Relaxed structures from a DFT study of N on C's site in B4C (Cm)

They can include metastable forms and reference structures, such as a clean host or a free molecule. Learned potentials proposed many of the starting structures, and made any amorphous part.

A periodic cell (B96C23N, charge +1), relaxed in HSE06:
120
Lattice="-4.8622 0 8.8409 -8.7521 -5.594 -0.0004 8.7521 -5.594 0.0004" pbc="T T T"
B -8.746 -5.594 0.004
B 0.003 -5.594 0.002
B 0.878 -9.751 0.526
B -3.505 -6.954 0.523
B 0.873 -7.029 0.524
B 5.252 -6.956 0.522
B -3.506 -4.234 0.524
B 0.873 -4.159 0.523
B 5.252 -4.232 0.522
B 0.878 -1.437 0.526
B -1.995 -9.289 1.346
B -1.996 -7.49 1.342
B -6.366 -6.5 1.35
B 2.377 -6.495 1.343
B -6.364 -4.692 1.347
B 2.38 -4.698 1.34
B -1.998 -3.702 1.345
B -1.994 -1.904 1.342
B -0.563 -10.277 1.438
B -4.942 -7.487 1.433
B 3.808 -7.476 1.429
B -0.571 -6.498 1.435
B -0.569 -4.684 1.432
B -4.944 -3.696 1.436
B 3.806 -3.707 1.432
B -0.565 -0.906 1.44
B 0.951 -9.758 2.279
B -3.436 -6.973 2.271
B 0.944 -7.014 2.271
B 5.325 -6.965 2.27
B -3.439 -4.213 2.272
B 0.947 -4.172 2.271
B 5.323 -4.221 2.27
B 0.949 -1.428 2.28
B -2.555 -8.39 2.792
B -6.932 -5.592 2.786
B 1.821 -5.593 2.79
B -2.555 -2.796 2.792
B -4.349 -8.393 2.898
B -8.727 -5.591 2.917
B 0.025 -5.592 2.904
B -4.349 -2.791 2.898
C 1.074 -8.389 3.097
C -3.323 -5.594 3.111
C 5.457 -5.593 3.096
C 1.073 -2.798 3.097
B -0.274 -8.382 3.573
B -4.668 -5.594 3.554
B 4.11 -5.593 3.566
B -0.274 -2.804 3.573
C -1.612 -8.389 4.083
N -5.963 -5.593 4.073
C 2.77 -5.592 4.08
C -1.612 -2.796 4.083
C -5.078 -8.381 4.385
B 1.94 -8.393 4.413
C -9.459 -5.594 4.399
B -2.431 -5.594 4.428
C -0.707 -5.594 4.392
C -5.078 -2.807 4.385
B 1.939 -2.795 4.413
B -2.434 0 4.421
B -1.561 -9.751 4.944
B -5.937 -6.961 4.947
B -1.56 -7.03 4.945
B 2.817 -6.957 4.941
B -5.936 -4.224 4.947
B -1.56 -4.157 4.944
B 2.817 -4.23 4.94
B -1.562 -1.436 4.945
B -4.429 -9.284 5.757
B -7.381 -7.468 5.846
B -4.425 -7.48 5.756
B 1.375 -7.486 5.847
B -8.812 -6.492 5.762
B -0.055 -6.497 5.76
B -8.81 -4.7 5.759
B -0.052 -4.696 5.758
B -7.382 -3.715 5.848
B -4.426 -3.711 5.759
B 1.373 -3.696 5.85
B -4.427 -1.907 5.755
B -3.001 -10.275 5.852
B -2.998 -6.495 5.857
B -2.996 -4.688 5.854
B -3.003 -0.908 5.855
B -1.485 -9.763 6.694
B -5.861 -6.956 6.694
B -1.485 -7.016 6.693
B 2.893 -6.972 6.689
B -5.863 -4.229 6.694
B -1.483 -4.17 6.694
B 2.891 -4.213 6.688
B -1.487 -1.423 6.694
B -4.984 -8.384 7.207
B -9.362 -5.593 7.211
B -0.606 -5.593 7.21
B -4.984 -2.801 7.208
B -6.781 -8.383 7.322
B -11.154 -5.592 7.328
B -2.402 -5.592 7.33
B -6.781 -2.801 7.322
C -1.35 -8.39 7.517
C -5.733 -5.592 7.521
C 3.03 -5.592 7.515
C -1.351 -2.796 7.517
B -2.696 -8.386 7.991
B -7.077 -5.593 8.007
B 1.683 -5.592 7.993
B -2.695 -2.801 7.991
C -4.037 -8.389 8.501
C -8.419 -5.593 8.505
C 0.342 -5.593 8.5
C -4.037 -2.797 8.501
C -7.509 -8.385 8.815
C -11.877 -5.594 8.825
C -3.133 -5.594 8.817
B -9.237 -2.797 8.839
C -7.51 -2.804 8.816
B -0.484 -2.798 8.839

A periodic cell (B96C23N, net moment 1 μB), relaxed in HSE06:
120
Lattice="-4.8622 0 8.8409 -8.7521 -5.594 -0.0004 8.7521 -5.594 0.0004" pbc="T T T"
B -4.368 -8.392 0
B 0.003 -5.599 0.001
B -4.368 -2.804 0
B 0.877 -9.756 0.524
B -3.507 -6.952 0.537
B 0.876 -7.033 0.52
B 5.256 -6.96 0.522
B -3.504 -4.241 0.533
B 0.874 -4.163 0.521
B 5.26 -4.234 0.522
B 0.881 -1.438 0.523
B -1.994 -9.285 1.349
B 2.383 -6.498 1.339
B 2.383 -4.699 1.336
B -1.995 -1.911 1.345
B -0.568 -10.282 1.432
B -4.943 -7.488 1.434
B -2.005 -7.482 1.357
B 3.811 -7.484 1.424
B -6.362 -6.499 1.354
B -0.567 -6.502 1.436
B -6.362 -4.696 1.351
B -0.568 -4.69 1.433
B -4.943 -3.705 1.434
B -2.005 -3.714 1.356
B 3.811 -3.709 1.426
B -0.567 -0.911 1.434
B 0.948 -9.767 2.276
B -3.454 -6.95 2.296
B 0.95 -7.018 2.268
B 5.322 -6.975 2.271
B -3.454 -4.243 2.29
B 0.949 -4.175 2.268
B 5.324 -4.219 2.27
B 0.95 -1.426 2.275
B -2.562 -8.384 2.793
B -6.919 -5.593 2.794
B 1.827 -5.596 2.785
B -2.563 -2.809 2.791
B -4.355 -8.39 2.895
B -8.726 -5.597 2.908
B 0.034 -5.597 2.904
B -4.355 -2.807 2.893
C 1.071 -8.393 3.094
C -3.384 -5.591 3.141
C 5.458 -5.597 3.093
C 1.071 -2.8 3.094
B -0.277 -8.387 3.569
B 4.112 -5.596 3.562
B -0.277 -2.805 3.567
B -4.58 -5.637 4.029
C -1.611 -8.394 4.084
N -6.028 -5.595 4.079
C 2.773 -5.596 4.078
C -1.612 -2.799 4.082
C -5.086 -8.387 4.381
C -9.456 -5.596 4.398
B -2.4 -5.597 4.395
C -0.683 -5.595 4.395
B -6.814 -2.81 4.412
C -5.084 -2.811 4.38
B 1.936 -2.791 4.416
B -2.432 -0.004 4.418
B -1.561 -9.755 4.945
B -1.553 -7.031 4.944
B 2.821 -6.966 4.938
B -5.969 -6.93 4.945
B -5.964 -4.26 4.942
B -1.552 -4.163 4.944
B 2.825 -4.228 4.937
B -1.56 -1.44 4.942
B -4.432 -7.446 5.728
B -4.431 -3.742 5.735
B -4.429 -1.919 5.75
B -3.005 -10.278 5.848
B -4.429 -9.278 5.755
B -7.391 -7.483 5.849
B -8.814 -6.497 5.765
B -2.98 -6.497 5.848
B -0.038 -6.497 5.767
B -8.813 -4.703 5.764
B -2.978 -4.694 5.846
B -0.036 -4.702 5.765
B -3.005 -0.914 5.848
B 1.38 -7.49 5.85
B -7.388 -3.714 5.851
B 1.379 -3.705 5.854
B -1.489 -9.768 6.694
B -5.873 -6.959 6.692
B -1.467 -7.019 6.692
B 2.896 -6.98 6.686
B -5.872 -4.236 6.691
B -1.469 -4.175 6.694
B 2.895 -4.215 6.685
B -1.491 -1.426 6.692
B -4.979 -8.382 7.198
B -9.368 -5.598 7.212
B -0.596 -5.596 7.211
B -4.98 -2.813 7.198
B -6.776 -8.385 7.327
B -11.162 -5.598 7.326
B -2.405 -5.599 7.32
B -6.777 -2.809 7.325
C -1.345 -8.395 7.517
C -5.74 -5.596 7.526
C 3.035 -5.597 7.504
C -1.346 -2.798 7.518
B -2.691 -8.388 7.988
B -7.083 -5.598 8.015
B 1.681 -5.595 7.965
B -2.691 -2.808 7.99
C -4.034 -8.391 8.495
C -8.426 -5.597 8.505
C 0.351 -5.597 8.503
C -4.034 -2.802 8.495
C -7.504 -8.385 8.823
C -11.879 -5.596 8.826
C -3.131 -5.597 8.813
C -7.503 -2.805 8.822
B -4.86 -0.004 8.839

A periodic cell (B96C23N, charge -1), relaxed in HSE06:
120
Lattice="-4.8622 0 8.8409 -8.7521 -5.594 -0.0004 8.7521 -5.594 0.0004" pbc="T T T"
B -4.375 -8.389 0.007
B -4.377 -2.805 0.003
B 0.883 -9.766 0.538
B 0.87 -7.04 0.514
B 5.25 -6.961 0.512
B -3.509 -4.242 0.543
B 0.864 -4.172 0.515
B 5.245 -4.232 0.528
B 0.856 -1.445 0.492
B -3.523 -6.946 0.552
B -6.396 -6.521 1.286
B 2.374 -6.501 1.338
B 2.369 -4.708 1.337
B -1.998 -1.915 1.319
B -0.57 -10.283 1.433
B -2.004 -9.277 1.35
B -4.97 -7.492 1.433
B -2.034 -7.468 1.375
B 3.811 -7.477 1.426
B -0.582 -6.512 1.423
B -6.365 -4.736 1.369
B -0.58 -4.704 1.419
B -2.012 -3.719 1.36
B 3.799 -3.711 1.431
B -0.584 -0.924 1.408
B -4.949 -3.701 1.45
B 0.896 -1.477 2.218
B 0.94 -7.032 2.262
B 5.341 -6.958 2.253
B -3.512 -6.918 2.34
B -7.796 -4.207 2.295
B -3.467 -4.228 2.316
B 0.927 -4.199 2.259
B 5.317 -4.212 2.273
B -2.579 -8.371 2.799
B -6.956 -5.733 2.765
B 1.811 -5.607 2.785
B -2.551 -2.796 2.782
B -4.371 -8.403 2.914
B -8.734 -5.625 2.889
B 0.01 -5.61 2.893
B -4.323 -2.742 2.909
C 1.104 -8.404 3.096
C 5.465 -5.591 3.095
C 1.059 -2.838 3.079
C -3.53 -5.557 3.202
B -0.245 -8.387 3.573
B 4.114 -5.586 3.553
B -0.281 -2.809 3.564
N -6.048 -6.153 3.791
B -4.955 -5.271 3.895
C -1.596 -8.384 4.069
C 2.774 -5.596 4.068
C -1.612 -2.793 4.087
C -5.071 -8.479 4.412
B -11.167 -5.588 4.417
C -9.444 -5.61 4.386
B -2.512 -5.576 4.417
C -0.732 -5.597 4.38
B 1.915 -2.897 4.417
B -6.732 -2.791 4.391
C -4.991 -2.648 4.423
B -1.527 -9.748 4.934
B -5.981 -7.087 4.853
B -1.58 -7.016 4.929
B 2.842 -6.925 4.95
B -1.554 -4.172 4.939
B -5.636 -4.081 4.858
B -1.557 -1.435 4.946
B 2.821 -4.273 4.955
B -4.449 -7.505 5.736
B -0.058 -6.515 5.75
B -8.75 -4.711 5.731
B -4.423 -9.312 5.767
B -7.386 -7.529 5.835
B 1.395 -7.505 5.829
B -8.793 -6.512 5.751
B -0.049 -4.726 5.759
B -7.276 -3.741 5.779
B -4.32 -3.587 5.814
B -4.399 -1.808 5.81
B -2.968 -10.265 5.852
B -3.017 -6.496 5.852
B -2.967 -4.656 5.881
B 1.372 -3.746 5.859
B -2.976 -0.865 5.87
B -5.786 -4.202 6.639
B -1.443 -9.761 6.68
B -5.878 -6.976 6.654
B -1.494 -7.02 6.684
B 2.891 -6.949 6.7
B -1.459 -4.179 6.693
B 2.89 -4.231 6.7
B -1.47 -1.418 6.692
B -4.996 -8.391 7.204
B -9.329 -5.594 7.2
B -0.608 -5.608 7.206
B -4.969 -2.765 7.217
B -6.787 -8.397 7.327
B -11.131 -5.582 7.32
B -2.401 -5.599 7.325
B -6.762 -2.812 7.297
C -1.348 -8.395 7.513
C -5.717 -5.584 7.47
C 3.01 -5.586 7.532
C -1.346 -2.798 7.515
B -2.697 -8.404 7.982
B -7.06 -5.59 7.972
B 1.671 -5.582 8.004
B -2.691 -2.805 7.991
C -4.036 -8.402 8.498
C -8.395 -5.597 8.506
C 0.332 -5.595 8.5
C -4.033 -2.806 8.501
C -7.517 -8.385 8.831
C -11.889 -5.604 8.798
B -4.867 -5.608 8.818
C -3.135 -5.602 8.814
B 3.889 -5.595 8.835
C -7.508 -2.817 8.808

A periodic cell (B96C23N, charge +1), relaxed in DD-RSH-CAM:
120
Lattice="-4.8622 0 8.8409 -8.7521 -5.594 -0.0004 8.7521 -5.594 0.0004" pbc="T T T"
B -8.745 -5.594 0.003
B 0.003 -5.594 0
B 0.878 -9.749 0.526
B -3.505 -6.953 0.523
B 0.873 -7.031 0.523
B 5.252 -6.955 0.521
B -3.506 -4.235 0.524
B 0.873 -4.157 0.523
B 5.252 -4.234 0.522
B 0.878 -1.438 0.527
B -1.995 -9.289 1.346
B -1.995 -7.49 1.342
B 2.378 -6.496 1.343
B -6.363 -4.692 1.348
B 2.38 -4.698 1.34
B -1.998 -3.703 1.345
B -1.993 -1.904 1.342
B -0.564 -10.276 1.438
B -4.943 -7.486 1.432
B 3.807 -7.475 1.428
B -6.365 -6.5 1.35
B -0.572 -6.499 1.434
B -0.57 -4.684 1.431
B -4.945 -3.697 1.436
B 3.805 -3.708 1.431
B -0.566 -0.906 1.441
B 0.953 -9.756 2.281
B -3.436 -6.971 2.272
B 0.945 -7.015 2.271
B 5.326 -6.963 2.271
B -3.439 -4.215 2.273
B 0.947 -4.171 2.271
B 5.324 -4.222 2.271
B 0.951 -1.429 2.281
B -2.555 -8.39 2.793
B -6.93 -5.593 2.791
B 1.821 -5.593 2.792
B -2.555 -2.796 2.794
B -4.35 -8.393 2.9
B -8.727 -5.592 2.92
B 0.024 -5.592 2.906
B -4.35 -2.791 2.9
C 1.075 -8.389 3.098
C -3.325 -5.594 3.112
C 5.458 -5.593 3.096
C 1.075 -2.798 3.097
B -0.273 -8.382 3.574
B -4.671 -5.594 3.556
B 4.11 -5.593 3.566
B -0.273 -2.804 3.574
C -1.612 -8.389 4.082
N -5.963 -5.592 4.073
C 2.77 -5.592 4.08
C -1.612 -2.796 4.083
C -5.078 -8.38 4.383
B 1.94 -8.394 4.412
C -9.459 -5.594 4.398
B -2.431 -5.594 4.426
C -0.707 -5.594 4.391
B 6.319 -5.594 4.42
C -5.078 -2.807 4.384
B 1.94 -2.795 4.411
B -1.562 -9.75 4.944
B -5.937 -6.958 4.945
B -1.561 -7.032 4.944
B 2.817 -6.955 4.94
B -5.936 -4.228 4.945
B -1.561 -4.156 4.944
B 2.817 -4.231 4.94
B -1.562 -1.438 4.945
B -4.429 -9.284 5.756
B -7.382 -7.466 5.845
B -4.425 -7.479 5.756
B 1.374 -7.486 5.846
B -8.812 -6.493 5.762
B -0.054 -6.497 5.76
B -8.81 -4.699 5.759
B -0.052 -4.696 5.757
B -7.383 -3.717 5.847
B -4.426 -3.712 5.759
B 1.372 -3.696 5.849
B -4.427 -1.907 5.755
B -3.003 -10.274 5.851
B -2.999 -6.496 5.856
B -2.997 -4.687 5.854
B -3.004 -0.908 5.854
B -1.485 -9.761 6.694
B -5.861 -6.954 6.693
B -1.484 -7.018 6.694
B 2.893 -6.971 6.69
B -5.862 -4.231 6.694
B -1.483 -4.168 6.694
B 2.892 -4.214 6.689
B -1.487 -1.424 6.694
B -4.984 -8.383 7.209
B -9.362 -5.593 7.212
B -0.606 -5.593 7.211
B -4.984 -2.801 7.209
B -6.782 -8.382 7.324
B -11.155 -5.592 7.331
B -2.403 -5.592 7.332
B -6.782 -2.802 7.324
C -1.349 -8.39 7.517
C -5.732 -5.592 7.521
C 3.031 -5.592 7.515
C -1.349 -2.796 7.517
B -2.695 -8.386 7.991
B -7.077 -5.593 8.007
B 1.684 -5.592 7.993
B -2.695 -2.801 7.991
C -4.037 -8.389 8.5
C -8.42 -5.593 8.504
C 0.342 -5.593 8.5
C -4.037 -2.797 8.5
C -7.509 -8.384 8.814
C -11.876 -5.594 8.825
C -3.133 -5.594 8.816
B -9.236 -2.797 8.837
C -7.509 -2.804 8.815
B -0.484 -2.799 8.837

A periodic cell (B96C23N, net moment 1 μB), relaxed in DD-RSH-CAM:
120
Lattice="-4.8622 0 8.8409 -8.7521 -5.594 -0.0004 8.7521 -5.594 0.0004" pbc="T T T"
B -4.368 -8.392 -0.001
B 0.003 -5.599 -0.001
B 0.877 -9.754 0.524
B -3.508 -6.951 0.537
B 0.876 -7.034 0.52
B 5.256 -6.958 0.522
B -3.504 -4.243 0.533
B 0.873 -4.161 0.521
B 5.26 -4.235 0.521
B 0.881 -1.439 0.523
B -1.993 -9.285 1.349
B 2.383 -6.498 1.338
B 2.383 -4.699 1.335
B -1.994 -1.911 1.345
B -0.568 -10.282 1.433
B -4.944 -7.488 1.434
B -2.005 -7.481 1.357
B 3.81 -7.483 1.424
B -6.361 -6.499 1.354
B -0.568 -6.503 1.436
B -6.362 -4.695 1.351
B -0.569 -4.69 1.432
B -4.943 -3.705 1.434
B -2.005 -3.715 1.356
B 3.811 -3.71 1.426
B -0.568 -0.911 1.434
B 0.95 -9.766 2.277
B 0.951 -7.019 2.268
B 5.323 -6.973 2.271
B -3.454 -6.949 2.297
B -3.453 -4.244 2.291
B 0.95 -4.173 2.269
B 5.325 -4.221 2.271
B 0.952 -1.427 2.276
B -2.562 -8.384 2.795
B -6.915 -5.593 2.798
B 1.827 -5.596 2.786
B -2.563 -2.809 2.793
B -4.356 -8.391 2.897
B -8.725 -5.597 2.911
B 0.034 -5.597 2.906
B -4.356 -2.807 2.895
C 1.072 -8.393 3.094
C -3.385 -5.591 3.141
C 5.459 -5.597 3.093
C 1.072 -2.8 3.094
B -0.276 -8.387 3.569
B 4.113 -5.596 3.562
B -0.276 -2.805 3.568
B -4.583 -5.637 4.028
C -1.612 -8.394 4.083
N -6.026 -5.595 4.08
C 2.773 -5.596 4.077
C -1.612 -2.799 4.082
C -5.086 -8.387 4.38
C -9.456 -5.596 4.397
B -2.4 -5.597 4.393
C -0.684 -5.594 4.393
B -6.813 -2.811 4.411
C -5.084 -2.811 4.378
B 1.936 -2.79 4.414
B -2.432 -0.004 4.416
B -1.562 -9.753 4.944
B -1.554 -7.032 4.943
B 2.82 -6.965 4.937
B -5.971 -6.926 4.944
B -5.965 -4.264 4.94
B -1.553 -4.162 4.944
B 2.824 -4.229 4.937
B -1.56 -1.442 4.942
B -4.433 -7.445 5.726
B -4.432 -3.743 5.734
B -4.429 -1.919 5.749
B -3.006 -10.277 5.848
B -4.429 -9.277 5.754
B -7.392 -7.481 5.849
B 1.379 -7.489 5.85
B -8.814 -6.498 5.765
B -2.982 -6.498 5.847
B -0.038 -6.497 5.766
B -8.813 -4.702 5.763
B -2.98 -4.693 5.845
B -0.036 -4.702 5.764
B -3.006 -0.915 5.848
B -7.388 -3.715 5.851
B 1.378 -3.706 5.854
B -1.489 -9.767 6.695
B -5.873 -6.957 6.693
B -1.466 -7.02 6.693
B 2.897 -6.978 6.686
B -5.872 -4.237 6.692
B -1.468 -4.174 6.694
B 2.896 -4.216 6.686
B -1.49 -1.428 6.693
B -4.979 -8.382 7.199
B -9.368 -5.598 7.214
B -0.596 -5.596 7.213
B -4.98 -2.813 7.199
B -6.776 -8.385 7.329
B -11.162 -5.598 7.329
B -2.406 -5.599 7.322
B -6.778 -2.809 7.328
C -1.343 -8.395 7.517
C -5.739 -5.596 7.527
C 3.037 -5.597 7.504
C -1.345 -2.799 7.518
B -2.69 -8.387 7.988
B -7.082 -5.598 8.015
B 1.682 -5.595 7.965
B -2.69 -2.808 7.99
C -4.034 -8.392 8.494
C -8.426 -5.597 8.504
C 0.351 -5.597 8.502
C -4.034 -2.802 8.494
C -7.504 -8.384 8.822
C -11.879 -5.596 8.825
C -3.131 -5.597 8.812
B -9.23 -2.804 8.839
C -7.503 -2.805 8.821
B -4.859 -0.004 8.838

A periodic cell (B96C23N, charge -1), relaxed in DD-RSH-CAM:
120
Lattice="-4.8622 0 8.8409 -8.7521 -5.594 -0.0004 8.7521 -5.594 0.0004" pbc="T T T"
B -4.375 -8.389 0.005
B -4.377 -2.805 0.002
B 0.883 -9.765 0.539
B 0.869 -7.042 0.513
B 5.25 -6.96 0.512
B -3.509 -4.243 0.543
B 0.863 -4.17 0.515
B 5.245 -4.233 0.527
B 0.855 -1.446 0.492
B -3.524 -6.945 0.552
B -2.004 -9.277 1.35
B -6.395 -6.522 1.286
B 2.374 -6.501 1.338
B 2.369 -4.707 1.337
B -1.998 -1.914 1.318
B -0.57 -10.282 1.434
B -4.971 -7.492 1.433
B -2.034 -7.468 1.375
B 3.81 -7.476 1.426
B -0.583 -6.513 1.422
B -6.364 -4.737 1.37
B -0.581 -4.703 1.418
B -2.012 -3.72 1.36
B 3.798 -3.712 1.431
B -0.585 -0.925 1.409
B -4.95 -3.701 1.451
B 0.898 -1.478 2.219
B 0.941 -7.034 2.262
B 5.342 -6.956 2.254
B -3.512 -6.917 2.341
B -7.795 -4.206 2.297
B -3.466 -4.23 2.317
B 0.928 -4.198 2.26
B 5.318 -4.214 2.274
B -2.579 -8.372 2.801
B -6.953 -5.735 2.77
B 1.812 -5.607 2.787
B -2.551 -2.795 2.784
B -4.373 -8.404 2.916
B -8.733 -5.626 2.893
B 0.009 -5.611 2.896
B -4.324 -2.742 2.912
C 1.105 -8.404 3.097
C 5.466 -5.591 3.095
C 1.059 -2.838 3.08
C -3.53 -5.557 3.202
B -0.245 -8.386 3.573
B 4.114 -5.586 3.553
B -0.28 -2.809 3.564
N -6.043 -6.156 3.788
B -4.956 -5.274 3.893
C -1.597 -8.383 4.069
C 2.774 -5.596 4.068
C -1.613 -2.793 4.086
C -5.072 -8.478 4.41
B -11.167 -5.588 4.416
C -9.445 -5.61 4.385
B -2.513 -5.576 4.415
C -0.733 -5.596 4.378
B 1.915 -2.897 4.416
B -6.733 -2.791 4.39
C -4.992 -2.648 4.422
B -5.982 -7.084 4.849
B -1.527 -9.746 4.933
B -1.58 -7.017 4.929
B 2.842 -6.923 4.949
B -1.555 -4.171 4.939
B -5.636 -4.082 4.856
B -1.558 -1.437 4.946
B 2.821 -4.274 4.954
B -4.45 -7.504 5.734
B -0.058 -6.515 5.749
B -8.75 -4.71 5.731
B -4.423 -9.312 5.766
B -7.387 -7.527 5.834
B 1.394 -7.504 5.829
B -8.793 -6.513 5.751
B -0.049 -4.726 5.759
B -7.277 -3.742 5.779
B -4.32 -3.587 5.814
B -4.399 -1.807 5.81
B -2.969 -10.263 5.852
B -3.018 -6.497 5.852
B -2.968 -4.655 5.88
B 1.371 -3.747 5.859
B -2.977 -0.865 5.87
B -5.785 -4.203 6.639
B -1.442 -9.759 6.681
B -5.878 -6.974 6.653
B -1.493 -7.022 6.685
B 2.891 -6.947 6.701
B -1.459 -4.177 6.694
B 2.89 -4.232 6.7
B -1.469 -1.42 6.693
B -4.996 -8.391 7.205
B -9.329 -5.594 7.202
B -0.608 -5.608 7.207
B -4.968 -2.765 7.218
B -6.788 -8.396 7.329
B -11.132 -5.581 7.323
B -2.403 -5.599 7.328
B -6.763 -2.812 7.3
C -1.347 -8.394 7.514
C -5.716 -5.584 7.47
C 3.011 -5.586 7.533
C -1.344 -2.799 7.515
B -2.697 -8.404 7.982
B -7.059 -5.589 7.972
B 1.671 -5.581 8.004
B -2.691 -2.805 7.991
C -4.036 -8.403 8.498
C -8.395 -5.596 8.506
C 0.332 -5.595 8.499
C -4.033 -2.805 8.5
C -7.517 -8.385 8.83
C -11.889 -5.605 8.798
B -4.867 -5.608 8.816
C -3.135 -5.601 8.812
B 3.889 -5.595 8.835
C -7.508 -2.817 8.807
